Relaxed structures: Pm-3n W(100) on Pm-3m LaPb3(100)

1 cell of W(100) on 1 of LaPb3(100), with [001] along [010]; the film is strained by −2.3% and −2.3% in the plane and +1.5% along its normal. The learned potential PET-MAD placed the film on the substrate, for up to three pairs of terminations. DFT then relaxed up to 6 Å on each side of the interface, with the rest of the substrate held and the rest of the film rigid, and the same atoms of each slab alone.

The interface (La3Pb9W20), relaxed in r2SCAN+rVV10:
32
Lattice="4.921 0 0 0 4.921 0 0 0 40.32" pbc="T T F"
Pb 0.003 2.462 7.077
Pb 2.453 4.913 7.069
Pb 2.459 2.455 9.336
La 4.914 4.917 9.835
Pb 2.461 0 12.168
Pb 0 2.461 12.168
La 0 0 14.628
Pb 2.461 2.461 14.628
Pb 2.458 0 17.084
Pb 4.919 2.46 17.076
Pb 2.455 2.462 19.485
La 4.915 0 19.633
W 2.453 4.916 21.901
W 1.212 2.455 22.145
W 3.694 2.455 22.145
W 4.912 4.915 23.057
W 2.453 1.216 24.537
W 2.451 3.694 24.536
W 4.913 2.455 24.565
W 4.912 4.916 25.723
W 1.222 2.455 27.073
W 3.684 2.454 27.072
W 2.452 4.916 27.072
W 4.914 4.916 28.328
W 2.454 1.217 29.632
W 4.915 2.457 29.605
W 2.453 3.692 29.633
W 4.915 4.916 30.891
W 1.236 2.458 32.089
W 3.681 2.456 32.09
W 2.456 4.919 32.324
W 4.918 4.915 33.306

The strained slab of Pm-3n W(100) alone (W20), relaxed in r2SCAN+rVV10:
20
Lattice="4.921 0 0 0 4.921 0 0 0 25.6" pbc="T T F"
W 2.449 4.918 7.153
W 1.224 2.458 7.298
W 3.676 2.457 7.296
W 4.909 4.918 8.192
W 2.447 1.216 9.675
W 4.908 2.458 9.704
W 2.448 3.698 9.675
W 4.908 4.918 10.886
W 1.217 2.458 12.216
W 3.679 2.457 12.216
W 2.447 4.918 12.216
W 4.909 4.918 13.472
W 4.91 2.459 14.749
W 2.449 1.22 14.776
W 2.448 3.694 14.777
W 4.91 4.919 16.035
W 1.231 2.461 17.233
W 3.676 2.458 17.234
W 2.451 0 17.468
W 4.913 4.917 18.449

The interface (La3Pb9W20), relaxed in r2SCAN+rVV10:
32
Lattice="4.921 0 0 0 4.921 0 0 0 38.4" pbc="T T F"
Pb 2.449 2.46 6.591
La 4.911 0.003 6.823
Pb 2.459 0.008 9.085
Pb 4.92 2.463 9.084
La 0 0 11.522
Pb 2.461 2.461 11.522
Pb 2.461 0 13.982
Pb 0 2.461 13.982
Pb 2.459 2.46 16.336
La 4.919 0 16.566
Pb 4.919 2.46 18.838
Pb 2.458 0 18.956
W 4.918 0 20.486
W 4.917 2.461 21.69
W 2.457 1.234 21.808
W 2.457 3.688 21.807
W 4.917 0 23.012
W 2.457 0 24.294
W 1.22 2.461 24.286
W 3.693 2.461 24.286
W 4.917 0.001 25.57
W 2.457 1.231 26.837
W 4.918 2.461 26.837
W 2.456 3.691 26.837
W 4.918 4.92 28.14
W 2.459 0.001 29.338
W 1.222 2.461 29.36
W 3.698 2.459 29.36
W 0.001 4.918 30.812
W 2.465 1.232 31.725
W 2.461 3.688 31.73
W 0.004 2.465 31.895

The strained slab of Pm-3n W(100) alone (W20), relaxed in r2SCAN+rVV10:
20
Lattice="4.921 0 0 0 4.921 0 0 0 25.6" pbc="T T F"
W 4.912 0.003 7.157
W 4.912 2.463 8.17
W 2.45 1.216 8.328
W 2.453 3.708 8.329
W 4.912 0.002 9.569
W 1.217 2.462 10.801
W 3.685 2.462 10.801
W 2.451 0.002 10.858
W 4.912 0.002 12.144
W 2.452 1.232 13.385
W 4.913 2.462 13.385
W 2.451 3.692 13.384
W 4.913 0 14.688
W 2.455 0.002 15.886
W 1.218 2.462 15.908
W 3.693 2.461 15.908
W 4.917 4.919 17.36
W 2.461 1.233 18.273
W 2.457 3.689 18.278
W 4.92 2.466 18.442

The interface (La3Pb9W20), relaxed in r2SCAN+rVV10:
32
Lattice="4.921 0 0 0 4.921 0 0 0 40.32" pbc="T T F"
Pb 2.449 2.46 7.244
La 4.911 0.003 7.475
Pb 2.459 0.008 9.738
Pb 4.92 2.463 9.737
La 0 0 12.174
Pb 2.461 2.461 12.174
Pb 2.461 0 14.635
Pb 0 2.461 14.635
Pb 2.466 2.468 16.959
La 4.92 0.028 17.147
Pb 0.022 2.522 19.411
Pb 2.487 0.004 19.883
W 0.032 4.368 21.72
W 1.271 1.901 22.022
W 3.714 1.9 22.025
W 2.493 4.35 22.959
W 0.034 0.651 24.383
W 2.493 1.883 24.431
W 0.032 3.139 24.39
W 2.493 4.343 25.606
W 1.265 1.881 26.932
W 3.724 1.882 26.933
W 0.033 4.342 26.932
W 2.494 4.342 28.188
W 0.035 0.644 29.492
W 2.496 1.883 29.465
W 0.033 3.118 29.493
W 2.496 4.343 30.751
W 3.737 1.885 31.949
W 1.262 1.882 31.95
W 0.037 4.345 32.184
W 2.498 4.341 33.166
